Relaxed point defects in W3MoSe8 (P-6m2)

Each is one defect in a periodic cell, named by the atoms that it adds and removes. Nearby atoms may have rearranged, and its site needn't be the most stable one. Unless it was free, the lattice is the bulk crystal's, which may come from another functional.

V in place of one Mo atom (Mo18Se152VW57, charge +1), relaxed in r2SCAN+rVV10:
228
Lattice="11.5542 8.5767 0 -1.6506 14.2946 0 4.9518 -2.8589 26.271" pbc="T T T"
W -0.001 0 -0.001
W 1.65 2.859 -0.001
W 0 5.718 -0.001
W 3.301 5.718 -0.001
W 6.602 5.718 -0.001
W 1.65 8.577 -0.001
W 4.951 8.577 -0.001
W 8.252 8.577 -0.001
W -0.001 11.436 -0.001
W 3.3 11.436 -0.001
W 6.602 11.436 -0.001
W 9.903 11.436 -0.001
W 1.65 14.295 -0.001
W 4.951 14.295 -0.001
W 8.252 14.295 -0.001
W 3.3 17.154 -0.001
W 6.602 17.154 -0.001
W 9.903 17.154 -0.001
W 8.252 20.013 -0.001
Se 1.649 4.763 1.663
Se 4.95 4.763 1.663
Se -0.002 7.622 1.662
Se 3.299 7.622 1.663
Se 6.6 7.623 1.663
Se 9.901 7.623 1.663
Se 1.648 10.481 1.663
Se 4.95 10.482 1.663
Se 8.251 10.481 1.662
Se 11.552 10.481 1.662
Se -0.002 13.34 1.662
Se 3.299 13.34 1.663
Se 6.6 13.34 1.662
Se 9.901 13.34 1.662
Se 1.648 16.199 1.662
Se 4.95 16.199 1.662
Se 8.251 16.199 1.663
Se 6.6 19.058 1.663
Se 9.901 19.058 1.663
Se 1.653 2.86 4.911
Se 4.953 2.86 4.911
Se 3.303 5.719 4.911
Se 6.605 5.719 4.911
Se 1.652 8.578 4.91
Se 4.954 8.578 4.911
Se 8.256 8.578 4.911
Se 11.556 8.578 4.91
Se 0.002 11.437 4.91
Se 3.303 11.437 4.911
Se 6.604 11.436 4.911
Se 9.906 11.436 4.911
Se 1.652 14.296 4.911
Se 4.953 14.295 4.911
Se 8.255 14.295 4.911
Se 11.556 14.295 4.911
Se 6.604 17.155 4.911
Se 9.905 17.155 4.911
Se 8.255 20.014 4.911
W 3.301 1.905 6.576
W 1.651 4.764 6.575
W 4.953 4.765 6.575
W 8.254 4.765 6.575
W 3.302 7.623 6.575
W 6.604 7.624 6.575
W 9.905 7.624 6.575
W 1.65 10.483 6.575
W 4.952 10.482 6.575
W 8.254 10.482 6.576
W 11.555 10.482 6.575
W 0 13.341 6.575
W 3.3 13.341 6.575
W 6.603 13.341 6.575
W 9.904 13.34 6.575
W 4.952 16.2 6.575
W 8.253 16.2 6.574
W 11.554 16.2 6.575
W 9.904 19.059 6.575
Se 1.652 2.86 8.238
Se 4.954 2.86 8.237
Se 3.303 5.719 8.237
Se 6.605 5.719 8.237
Se 9.906 5.72 8.238
Se 1.652 8.578 8.237
Se 4.954 8.578 8.237
Se 8.256 8.578 8.238
Se 11.556 8.578 8.238
Se 3.302 11.437 8.237
Se 6.604 11.436 8.237
Se 9.907 11.436 8.238
Se 1.651 14.295 8.238
Se 4.953 14.295 8.237
Se 8.255 14.295 8.237
Se 11.556 14.295 8.237
Se 6.605 17.154 8.237
Se 9.905 17.154 8.237
Se 11.556 20.014 8.238
Se 3.301 1.905 11.476
Se 1.651 4.769 11.474
Se 4.953 4.765 11.477
Se 8.255 4.769 11.475
Se 3.305 7.626 11.475
Se 6.609 7.623 11.474
Se 9.943 7.646 11.512
Se 13.178 7.644 11.511
Se 1.658 10.488 11.473
Se 4.96 10.483 11.476
Se 8.262 10.484 11.475
Se 11.558 10.451 11.51
Se 3.307 13.34 11.475
Se 6.61 13.343 11.476
Se 9.911 13.347 11.474
Se 4.954 16.201 11.477
Se 8.257 16.206 11.476
Se 11.559 16.208 11.475
Se 9.908 19.066 11.475
Mo 3.318 0.001 13.135
Mo 4.951 2.858 13.135
Mo 8.256 2.862 13.135
Mo 3.303 5.722 13.134
Mo 6.604 5.721 13.134
Mo 9.904 5.712 13.135
Mo 1.658 8.583 13.134
Mo 4.958 8.576 13.134
Mo 8.249 8.581 13.135
V 11.558 8.58 13.135
Mo 3.309 11.436 13.134
Mo 6.613 11.436 13.134
Mo 9.905 11.449 13.135
Mo 13.213 11.448 13.135
Mo 4.96 14.295 13.135
Mo 8.26 14.301 13.134
Mo 11.559 14.303 13.134
Mo 9.908 17.162 13.134
Mo 11.565 20.007 13.135
Se 3.301 1.906 14.794
Se 6.605 1.907 14.792
Se 4.952 4.765 14.792
Se 8.255 4.769 14.794
Se 3.305 7.627 14.794
Se 6.609 7.623 14.795
Se 9.943 7.646 14.757
Se 13.179 7.643 14.759
Se 1.658 10.487 14.796
Se 4.96 10.482 14.793
Se 8.262 10.484 14.794
Se 11.558 10.451 14.76
Se 3.307 13.34 14.795
Se 6.61 13.343 14.793
Se 9.911 13.347 14.795
Se 13.205 13.346 14.795
Se 8.257 16.206 14.793
Se 11.559 16.208 14.794
Se 9.908 19.066 14.794
Se 3.302 0 18.032
Se 4.954 2.86 18.033
Se 8.256 2.86 18.034
Se 3.303 5.719 18.034
Se 6.605 5.719 18.033
Se 9.906 5.72 18.032
Se 13.207 5.72 18.032
Se 4.954 8.578 18.034
Se 8.256 8.577 18.032
Se 11.557 8.578 18.032
Se 3.302 11.436 18.034
Se 6.604 11.436 18.034
Se 9.906 11.436 18.032
Se 13.205 11.436 18.032
Se 4.953 14.295 18.034
Se 8.255 14.295 18.034
Se 11.555 14.295 18.034
Se 9.905 17.154 18.034
Se 13.206 17.154 18.034
W 4.951 -0.953 19.695
W 3.301 1.905 19.694
W 6.603 1.906 19.695
W 4.953 4.765 19.695
W 8.255 4.765 19.695
W 11.555 4.765 19.695
W 3.302 7.623 19.696
W 6.604 7.624 19.695
W 9.905 7.624 19.695
W 13.205 7.623 19.695
W 4.952 10.482 19.696
W 8.254 10.482 19.695
W 11.555 10.482 19.695
W 6.602 13.341 19.696
W 9.904 13.34 19.696
W 13.205 13.34 19.695
W 8.254 16.2 19.696
W 11.554 16.199 19.696
W 13.204 19.059 19.696
Se 6.604 0.001 21.359
Se 4.954 2.86 21.358
Se 8.255 2.86 21.359
Se 3.303 5.718 21.359
Se 6.605 5.719 21.359
Se 9.906 5.719 21.359
Se 13.206 5.719 21.36
Se 4.954 8.578 21.359
Se 8.255 8.578 21.359
Se 11.556 8.578 21.36
Se 14.857 8.578 21.359
Se 3.303 11.437 21.36
Se 6.604 11.436 21.359
Se 9.906 11.436 21.36
Se 13.207 11.436 21.359
Se 8.255 14.295 21.36
Se 11.556 14.295 21.36
Se 9.906 17.155 21.359
Se 13.207 17.154 21.36
Se 4.95 -0.954 24.606
Se 6.6 1.905 24.606
Se 9.901 1.905 24.606
Se 4.95 4.763 24.607
Se 8.251 4.764 24.607
Se 11.552 4.764 24.606
Se 6.6 7.622 24.606
Se 9.901 7.623 24.606
Se 13.203 7.622 24.606
Se 4.95 10.481 24.606
Se 8.251 10.481 24.606
Se 11.552 10.481 24.606
Se 14.853 10.481 24.606
Se 6.6 13.34 24.606
Se 9.901 13.34 24.606
Se 13.203 13.34 24.606
Se 11.552 16.199 24.606
Se 14.853 16.199 24.606
Se 13.203 19.058 24.606

V in place of one Mo atom (Mo18Se152VW57, charge -1), relaxed in r2SCAN+rVV10:
228
Lattice="11.5542 8.5767 0 -1.6506 14.2946 0 4.9518 -2.8589 26.271" pbc="T T T"
W -0.001 0.001 0
W 1.65 2.859 0
W 0 5.718 0
W 3.301 5.718 0
W 6.602 5.718 0
W 1.65 8.577 0
W 4.951 8.577 0
W 8.252 8.577 0
W -0.001 11.436 0
W 3.301 11.436 0
W 6.602 11.436 0
W 9.903 11.436 0
W 1.65 14.295 0
W 4.951 14.295 0
W 8.252 14.295 0
W 3.301 17.154 0
W 6.602 17.154 0
W 9.903 17.154 0
W 8.252 20.013 0
Se 1.649 4.763 1.665
Se 4.95 4.763 1.665
Se -0.002 7.622 1.665
Se 3.299 7.622 1.665
Se 6.6 7.622 1.665
Se 9.901 7.622 1.665
Se 1.648 10.481 1.665
Se 4.95 10.482 1.665
Se 8.251 10.481 1.665
Se 11.552 10.481 1.665
Se -0.002 13.34 1.665
Se 3.299 13.34 1.665
Se 6.6 13.34 1.665
Se 9.901 13.34 1.665
Se 1.648 16.199 1.665
Se 4.95 16.199 1.665
Se 8.251 16.199 1.665
Se 6.6 19.058 1.665
Se 9.901 19.058 1.665
Se 1.653 2.86 4.908
Se 4.953 2.86 4.908
Se 3.303 5.719 4.908
Se 6.605 5.719 4.908
Se 1.652 8.578 4.908
Se 4.954 8.578 4.908
Se 8.255 8.578 4.908
Se 11.556 8.578 4.908
Se 0.001 11.437 4.908
Se 3.302 11.437 4.908
Se 6.604 11.436 4.908
Se 9.906 11.436 4.908
Se 1.652 14.295 4.908
Se 4.953 14.295 4.908
Se 8.255 14.295 4.908
Se 11.556 14.295 4.909
Se 6.604 17.155 4.908
Se 9.905 17.155 4.909
Se 8.255 20.014 4.909
W 3.301 1.905 6.573
W 1.651 4.763 6.573
W 4.952 4.764 6.572
W 8.254 4.764 6.573
W 3.301 7.623 6.572
W 6.603 7.623 6.572
W 9.904 7.623 6.573
W 1.65 10.482 6.573
W 4.951 10.482 6.572
W 8.253 10.481 6.572
W 11.555 10.481 6.572
W 0 13.34 6.573
W 3.3 13.341 6.572
W 6.602 13.34 6.572
W 9.904 13.34 6.573
W 4.952 16.199 6.572
W 8.253 16.199 6.572
W 11.554 16.199 6.572
W 9.904 19.059 6.573
Se 1.652 2.859 8.24
Se 4.953 2.86 8.238
Se 3.303 5.718 8.238
Se 6.604 5.719 8.238
Se 9.905 5.72 8.24
Se 1.652 8.577 8.238
Se 4.954 8.578 8.238
Se 8.256 8.577 8.24
Se 11.556 8.577 8.239
Se 3.302 11.436 8.238
Se 6.604 11.436 8.238
Se 9.906 11.435 8.24
Se 1.651 14.295 8.24
Se 4.953 14.295 8.238
Se 8.255 14.295 8.238
Se 11.556 14.295 8.238
Se 6.604 17.154 8.238
Se 9.905 17.154 8.238
Se 11.555 20.014 8.24
Se 3.292 1.888 11.474
Se 1.64 4.746 11.471
Se 4.943 4.747 11.476
Se 8.246 4.751 11.471
Se 3.295 7.607 11.474
Se 6.6 7.605 11.471
Se 9.931 7.626 11.506
Se 13.166 7.625 11.505
Se 11.547 10.429 11.505
Se 1.645 10.47 11.472
Se 4.947 10.463 11.477
Se 8.249 10.465 11.474
Se 3.292 13.322 11.472
Se 6.598 13.324 11.476
Se 9.901 13.324 11.473
Se 4.944 16.182 11.475
Se 8.246 16.186 11.475
Se 11.549 16.187 11.476
Se 9.896 19.045 11.473
Mo 3.305 -0.014 13.135
Mo 4.946 2.842 13.135
Mo 3.291 5.702 13.135
Mo 6.596 5.702 13.135
Mo 9.896 5.692 13.135
Mo 1.648 8.566 13.135
Mo 4.949 8.556 13.135
Mo 8.238 8.564 13.135
V 11.549 8.561 13.136
Mo 3.298 11.419 13.135
Mo 6.598 11.42 13.135
Mo 9.891 11.427 13.135
Mo 13.205 11.426 13.135
Mo 4.946 14.275 13.135
Mo 8.251 14.281 13.135
Mo 11.55 14.282 13.135
Mo 6.594 17.141 13.135
Mo 9.899 17.139 13.135
Mo 11.55 19.987 13.135
Se 3.292 1.888 14.796
Se 6.595 1.887 14.795
Se 4.943 4.747 14.794
Se 8.246 4.751 14.798
Se 3.295 7.607 14.796
Se 6.6 7.604 14.799
Se 9.931 7.626 14.764
Se 13.166 7.625 14.766
Se 11.547 10.429 14.766
Se 1.644 10.47 14.799
Se 4.947 10.463 14.794
Se 8.249 10.464 14.797
Se 3.292 13.322 14.799
Se 6.598 13.324 14.795
Se 9.9 13.324 14.798
Se 13.195 13.323 14.799
Se 8.246 16.186 14.794
Se 11.549 16.187 14.795
Se 9.896 19.045 14.797
Se 3.302 0.001 18.031
Se 4.954 2.86 18.033
Se 8.255 2.86 18.033
Se 3.303 5.718 18.033
Se 6.605 5.719 18.033
Se 9.906 5.72 18.031
Se 13.206 5.719 18.031
Se 4.954 8.578 18.033
Se 8.256 8.577 18.031
Se 11.556 8.578 18.031
Se 3.302 11.436 18.033
Se 6.604 11.436 18.033
Se 9.906 11.435 18.031
Se 13.206 11.436 18.031
Se 4.953 14.295 18.033
Se 8.255 14.295 18.033
Se 11.555 14.295 18.033
Se 9.905 17.154 18.033
Se 13.206 17.154 18.033
W 4.951 -0.954 19.699
W 3.301 1.905 19.698
W 6.603 1.905 19.699
W 4.952 4.764 19.699
W 8.254 4.764 19.698
W 11.554 4.764 19.698
W 3.301 7.623 19.699
W 6.603 7.623 19.698
W 9.904 7.623 19.698
W 13.205 7.623 19.698
W 4.951 10.482 19.699
W 8.253 10.481 19.699
W 11.554 10.481 19.698
W 6.602 13.34 19.699
W 9.903 13.339 19.699
W 13.205 13.34 19.698
W 8.253 16.199 19.699
W 11.554 16.199 19.699
W 13.204 19.058 19.699
Se 6.604 0.001 21.362
Se 4.953 2.86 21.362
Se 8.255 2.86 21.362
Se 3.303 5.718 21.362
Se 6.605 5.719 21.362
Se 9.906 5.719 21.362
Se 13.206 5.719 21.363
Se 4.954 8.577 21.363
Se 8.255 8.578 21.363
Se 11.556 8.578 21.363
Se 14.857 8.578 21.363
Se 3.302 11.437 21.363
Se 6.604 11.436 21.363
Se 9.906 11.436 21.363
Se 13.207 11.436 21.362
Se 8.255 14.295 21.363
Se 11.556 14.295 21.363
Se 9.906 17.155 21.362
Se 13.206 17.154 21.363
Se 4.95 -0.954 24.606
Se 6.6 1.904 24.606
Se 9.901 1.905 24.606
Se 4.95 4.763 24.606
Se 8.251 4.764 24.606
Se 11.552 4.764 24.606
Se 6.6 7.622 24.606
Se 9.901 7.622 24.606
Se 13.203 7.622 24.606
Se 4.95 10.481 24.606
Se 8.251 10.481 24.606
Se 11.552 10.481 24.606
Se 14.853 10.481 24.606
Se 6.6 13.34 24.606
Se 9.901 13.34 24.606
Se 13.203 13.34 24.606
Se 11.552 16.199 24.606
Se 14.853 16.199 24.606
Se 13.203 19.058 24.606

V in place of one Mo atom (Mo18Se152VW57, atomic moments summing to 1 μB), relaxed in r2SCAN+rVV10:
228
Lattice="11.5542 8.5767 0 -1.6506 14.2946 0 4.9518 -2.8589 26.271" pbc="T T T"
W -0.001 0 0
W 1.65 2.859 0
W 0 5.718 0
W 3.301 5.718 0
W 6.602 5.718 0
W 1.65 8.577 0
W 4.951 8.577 0
W 8.252 8.577 0
W -0.001 11.436 0
W 3.3 11.436 0
W 6.602 11.436 0
W 9.903 11.436 0
W 1.65 14.295 0
W 4.951 14.295 0
W 8.252 14.295 0
W 3.301 17.154 0
W 6.602 17.154 0
W 9.903 17.154 0
W 8.252 20.013 0
Se 1.649 4.763 1.664
Se 4.95 4.763 1.665
Se -0.002 7.622 1.664
Se 3.299 7.622 1.665
Se 6.6 7.622 1.665
Se 9.901 7.622 1.664
Se 1.648 10.481 1.665
Se 4.95 10.482 1.664
Se 8.251 10.481 1.664
Se 11.552 10.481 1.664
Se -0.002 13.34 1.664
Se 3.299 13.34 1.664
Se 6.6 13.34 1.664
Se 9.901 13.34 1.664
Se 1.648 16.199 1.664
Se 4.95 16.199 1.664
Se 8.251 16.199 1.664
Se 6.6 19.058 1.665
Se 9.901 19.058 1.664
Se 1.653 2.86 4.911
Se 4.953 2.86 4.911
Se 3.303 5.719 4.91
Se 6.605 5.719 4.911
Se 1.652 8.578 4.91
Se 4.954 8.578 4.91
Se 8.255 8.578 4.911
Se 11.556 8.578 4.91
Se 0.002 11.437 4.91
Se 3.303 11.437 4.91
Se 6.604 11.436 4.911
Se 9.906 11.436 4.91
Se 1.652 14.296 4.91
Se 4.953 14.296 4.911
Se 8.255 14.295 4.91
Se 11.556 14.296 4.91
Se 6.604 17.155 4.911
Se 9.905 17.155 4.91
Se 8.255 20.014 4.911
W 3.301 1.905 6.576
W 1.651 4.764 6.575
W 4.953 4.764 6.575
W 8.254 4.765 6.576
W 3.302 7.623 6.575
W 6.604 7.624 6.575
W 9.905 7.624 6.575
W 1.65 10.482 6.575
W 4.952 10.482 6.575
W 8.254 10.482 6.576
W 11.555 10.482 6.575
W 0 13.341 6.575
W 3.3 13.341 6.575
W 6.602 13.341 6.575
W 9.904 13.34 6.575
W 4.952 16.2 6.575
W 8.253 16.2 6.575
W 11.554 16.2 6.575
W 9.904 19.059 6.576
Se 1.652 2.86 8.24
Se 4.954 2.86 8.239
Se 3.303 5.719 8.238
Se 6.605 5.719 8.239
Se 9.906 5.72 8.24
Se 1.652 8.578 8.239
Se 4.954 8.578 8.239
Se 8.256 8.578 8.24
Se 11.556 8.578 8.24
Se 3.302 11.437 8.239
Se 6.604 11.436 8.239
Se 9.907 11.436 8.24
Se 1.651 14.295 8.24
Se 4.953 14.295 8.239
Se 8.255 14.295 8.238
Se 11.556 14.295 8.239
Se 6.604 17.154 8.239
Se 9.905 17.155 8.239
Se 11.556 20.014 8.24
Se 3.297 1.903 11.479
Se 1.648 4.768 11.476
Se 4.949 4.762 11.48
Se 8.251 4.766 11.478
Se 3.302 7.624 11.478
Se 6.605 7.621 11.477
Se 9.937 7.642 11.514
Se 13.176 7.64 11.513
Se 11.554 10.45 11.512
Se 1.654 10.485 11.476
Se 4.957 10.48 11.479
Se 8.258 10.481 11.478
Se 3.304 13.337 11.477
Se 6.607 13.34 11.479
Se 9.907 13.345 11.477
Se 4.951 16.198 11.48
Se 8.253 16.203 11.479
Se 11.555 16.206 11.478
Se 9.904 19.063 11.478
Mo 3.315 -0.002 13.139
Mo 4.948 2.856 13.138
Mo 8.252 2.86 13.138
Mo 3.3 5.72 13.138
Mo 6.601 5.718 13.138
Mo 9.9 5.709 13.139
Mo 1.655 8.58 13.138
Mo 4.954 8.574 13.138
Mo 8.244 8.579 13.139
V 11.553 8.577 13.139
Mo 3.306 11.434 13.138
Mo 6.608 11.434 13.138
Mo 9.901 11.448 13.138
Mo 13.21 11.447 13.139
Mo 4.956 14.293 13.139
Mo 8.257 14.299 13.138
Mo 11.556 14.301 13.138
Mo 9.905 17.159 13.138
Mo 11.562 20.003 13.139
Se 3.297 1.903 14.798
Se 6.601 1.904 14.797
Se 4.949 4.762 14.796
Se 8.25 4.766 14.799
Se 3.302 7.624 14.798
Se 6.604 7.621 14.799
Se 9.936 7.642 14.763
Se 13.176 7.64 14.764
Se 1.655 10.484 14.801
Se 4.956 10.479 14.797
Se 8.258 10.482 14.798
Se 11.554 10.45 14.765
Se 3.304 13.337 14.8
Se 6.607 13.34 14.797
Se 9.907 13.345 14.8
Se 13.202 13.345 14.8
Se 8.253 16.203 14.797
Se 11.555 16.206 14.798
Se 9.904 19.062 14.799
Se 3.302 0.001 18.031
Se 4.954 2.86 18.033
Se 8.256 2.86 18.033
Se 3.303 5.719 18.033
Se 6.605 5.719 18.033
Se 9.906 5.72 18.032
Se 13.207 5.72 18.032
Se 4.954 8.578 18.033
Se 8.256 8.578 18.032
Se 11.557 8.578 18.032
Se 3.302 11.437 18.033
Se 6.604 11.437 18.033
Se 9.906 11.436 18.032
Se 13.205 11.436 18.031
Se 4.953 14.295 18.033
Se 8.255 14.295 18.033
Se 11.555 14.295 18.033
Se 9.905 17.154 18.033
Se 13.206 17.154 18.033
W 4.951 -0.953 19.696
W 3.301 1.905 19.695
W 6.603 1.906 19.696
W 4.953 4.765 19.696
W 8.255 4.765 19.696
W 11.555 4.765 19.696
W 3.302 7.623 19.697
W 6.604 7.624 19.696
W 9.905 7.624 19.697
W 13.205 7.623 19.696
W 4.952 10.482 19.697
W 8.253 10.482 19.696
W 11.554 10.482 19.696
W 6.602 13.341 19.697
W 9.904 13.34 19.697
W 13.205 13.34 19.696
W 8.253 16.2 19.697
W 11.554 16.199 19.697
W 13.204 19.059 19.697
Se 6.604 0.001 21.361
Se 4.954 2.86 21.36
Se 8.255 2.86 21.361
Se 3.303 5.719 21.361
Se 6.605 5.719 21.36
Se 9.906 5.719 21.361
Se 13.206 5.719 21.361
Se 4.954 8.578 21.361
Se 8.255 8.578 21.361
Se 11.556 8.578 21.362
Se 14.857 8.578 21.361
Se 3.303 11.437 21.361
Se 6.604 11.437 21.361
Se 9.906 11.436 21.361
Se 13.207 11.437 21.361
Se 8.255 14.295 21.362
Se 11.556 14.295 21.361
Se 9.906 17.155 21.361
Se 13.207 17.154 21.361
Se 4.95 -0.954 24.606
Se 6.6 1.904 24.607
Se 9.901 1.904 24.607
Se 4.95 4.763 24.607
Se 8.251 4.763 24.607
Se 11.552 4.763 24.607
Se 6.6 7.622 24.607
Se 9.901 7.622 24.607
Se 13.203 7.622 24.606
Se 4.95 10.481 24.607
Se 8.251 10.481 24.606
Se 11.552 10.481 24.606
Se 14.853 10.481 24.606
Se 6.6 13.34 24.606
Se 9.901 13.34 24.606
Se 13.203 13.34 24.607
Se 11.552 16.199 24.607
Se 14.853 16.199 24.607
Se 13.203 19.058 24.607

Ge in place of one Se atom (GeMo9Se71W27, charge +2), loosely relaxed in r2SCAN+rVV10:
108
Lattice="9.9036 0 0 4.9518 8.5767 0 0 0 26.271" pbc="T T T"
W 0.009 0.007 0.062
W 3.303 0.002 0.083
W 6.613 0.001 0.083
W 1.651 2.862 0.082
W 4.957 2.862 0.082
W 8.26 2.86 0.079
W 3.307 5.728 0.083
W 6.604 5.726 0.079
W 9.911 5.724 0.08
Se 3.311 1.915 1.733
Se 6.616 1.914 1.733
Se 9.914 1.896 1.736
Se 4.963 4.777 1.732
Se 8.263 4.775 1.73
Se 11.566 4.776 1.734
Se 6.595 7.644 1.737
Se 9.916 7.634 1.734
Se 13.238 7.647 1.738
Ge 0.024 0.016 4.804
Se 4.944 2.853 4.842
Se 8.221 2.868 4.819
Se 11.536 2.854 4.839
Se 3.307 5.711 4.843
Se 6.597 5.677 4.815
Se 9.898 5.712 4.849
Se 8.236 8.553 4.841
Se 11.565 8.574 4.849
W 3.296 1.901 6.483
W 6.61 1.913 6.492
W 9.852 1.926 6.471
W 4.963 4.771 6.494
W 8.248 4.761 6.501
W 11.562 4.76 6.496
W 6.583 7.557 6.473
W 9.905 7.633 6.494
W 13.24 7.625 6.492
Se 0.006 0 8.138
Se 11.541 2.843 8.143
Se 8.231 8.565 8.14
Se 4.939 2.848 8.15
Se 8.23 2.856 8.176
Se 3.299 5.71 8.159
Se 6.594 5.692 8.181
Se 9.901 5.715 8.153
Se 11.558 8.571 8.151
Se 3.302 1.906 11.482
Se 6.602 1.906 11.482
Se 9.904 1.906 11.482
Se 4.951 4.764 11.482
Se 8.254 4.765 11.482
Se 11.555 4.765 11.481
Se 6.603 7.624 11.482
Se 9.903 7.625 11.481
Se 13.206 7.624 11.481
Mo 4.946 2.854 13.142
Mo 8.249 2.854 13.141
Mo 11.55 2.855 13.141
Mo 6.598 5.714 13.141
Mo 9.899 5.714 13.141
Mo 13.201 5.713 13.141
Mo 8.249 8.572 13.141
Mo 11.549 8.573 13.141
Mo 14.85 8.572 13.141
Se 3.301 1.906 14.796
Se 6.603 1.906 14.795
Se 9.904 1.906 14.795
Se 4.953 4.765 14.795
Se 8.254 4.765 14.795
Se 11.555 4.766 14.795
Se 6.603 7.624 14.795
Se 9.905 7.624 14.795
Se 13.205 7.624 14.795
Se 4.948 2.856 18.039
Se 8.25 2.856 18.039
Se 11.551 2.857 18.039
Se 6.599 5.716 18.039
Se 9.9 5.715 18.039
Se 13.201 5.715 18.039
Se 8.25 8.574 18.039
Se 11.551 8.574 18.039
Se 14.852 8.574 18.039
W 3.304 1.91 19.697
W 6.605 1.91 19.697
W 9.907 1.91 19.697
W 4.955 4.768 19.697
W 8.256 4.768 19.697
W 11.557 4.769 19.696
W 6.606 7.627 19.697
W 9.907 7.627 19.697
W 13.208 7.627 19.697
Se 4.949 2.857 21.357
Se 8.25 2.857 21.357
Se 11.551 2.857 21.357
Se 6.6 5.715 21.357
Se 9.901 5.716 21.358
Se 13.202 5.716 21.357
Se 8.25 8.575 21.357
Se 11.551 8.575 21.357
Se 14.853 8.575 21.357
Se 3.31 1.914 24.692
Se 6.612 1.914 24.69
Se 9.914 1.922 24.68
Se 4.961 4.774 24.69
Se 8.263 4.775 24.69
Se 11.567 4.775 24.691
Se 6.618 7.631 24.68
Se 9.915 7.635 24.691
Se 13.213 7.632 24.682

Ge in place of one Se atom (GeMo9Se71W27), loosely relaxed in r2SCAN+rVV10:
108
Lattice="9.9036 0 0 4.9518 8.5767 0 0 0 26.271" pbc="T T T"
W 4.946 2.854 0.018
W 8.248 2.854 0.02
W 11.548 2.855 0.02
W 6.597 5.714 0.02
W 9.898 5.714 0.019
W 13.199 5.714 0.02
W 8.247 8.572 0.02
W 11.549 8.572 0.02
W 14.85 8.572 0.02
Se 3.301 1.906 1.68
Se 6.601 1.906 1.68
Se 9.903 1.906 1.683
Se 4.951 4.765 1.68
Se 8.253 4.766 1.681
Se 11.553 4.766 1.681
Se 6.601 7.625 1.683
Se 9.903 7.624 1.681
Se 13.205 7.625 1.683
Se 3.31 0.006 4.937
Se 6.591 0.006 4.935
Se 1.663 2.863 4.937
Se 8.231 2.863 4.932
Se 3.302 5.704 4.934
Se 6.594 5.698 4.932
Se 0.004 0.003 5.027
Se 4.948 2.856 4.953
Se 9.895 5.711 4.953
W 3.305 1.908 6.614
W 6.606 1.904 6.611
W 9.898 1.998 6.62
W 4.951 4.773 6.611
W 8.234 4.756 6.599
W 11.577 4.759 6.601
W 6.674 7.576 6.621
W 9.908 7.648 6.601
W 13.149 7.592 6.623
Ge 0.004 0.005 8.067
Se 9.895 5.711 8.245
Se 3.313 0 8.276
Se 1.659 2.869 8.276
Se 4.951 2.858 8.26
Se 8.231 2.871 8.279
Se 3.292 5.702 8.279
Se 6.602 5.693 8.28
Se 11.537 8.575 8.279
Se 3.298 1.903 11.448
Se 6.604 1.904 11.449
Se 9.902 1.891 11.448
Se 4.95 4.767 11.449
Se 6.589 7.631 11.448
Se 13.22 7.632 11.447
Se 8.251 4.763 11.453
Se 11.555 4.765 11.452
Se 9.902 7.625 11.452
Mo 4.946 2.854 13.103
Mo 8.248 2.852 13.107
Mo 11.548 2.853 13.106
Mo 6.595 5.715 13.107
Mo 9.899 5.713 13.11
Mo 13.201 5.716 13.106
Mo 8.246 8.572 13.106
Mo 11.552 8.572 13.106
Mo 14.852 8.573 13.121
Se 3.301 1.905 14.766
Se 6.601 1.906 14.767
Se 9.902 1.909 14.772
Se 4.95 4.763 14.767
Se 8.251 4.763 14.768
Se 11.555 4.765 14.768
Se 6.605 7.622 14.772
Se 9.902 7.624 14.768
Se 13.203 7.622 14.772
Se 0.004 0.002 18.016
Se 3.305 0.002 18.017
Se 6.606 0.002 18.017
Se 1.655 2.861 18.016
Se 4.955 2.861 18.017
Se 8.256 2.861 18.016
Se 3.304 5.72 18.017
Se 6.606 5.72 18.017
Se 9.907 5.72 18.016
W 3.31 1.913 19.676
W 6.61 1.913 19.676
W 9.912 1.913 19.676
W 4.96 4.772 19.676
W 8.262 4.772 19.676
W 11.563 4.772 19.676
W 6.611 7.631 19.676
W 9.912 7.631 19.676
W 13.213 7.631 19.676
Se 0.004 0.001 21.336
Se 3.304 0.002 21.336
Se 6.605 0.002 21.336
Se 1.654 2.861 21.336
Se 4.955 2.86 21.336
Se 8.256 2.86 21.336
Se 3.304 5.719 21.336
Se 6.605 5.72 21.336
Se 9.907 5.72 21.336
Se 3.3 1.906 24.628
Se 6.602 1.906 24.628
Se 9.903 1.906 24.628
Se 4.951 4.766 24.628
Se 8.252 4.765 24.628
Se 11.554 4.765 24.628
Se 6.602 7.624 24.628
Se 9.903 7.624 24.628
Se 13.204 7.624 24.628
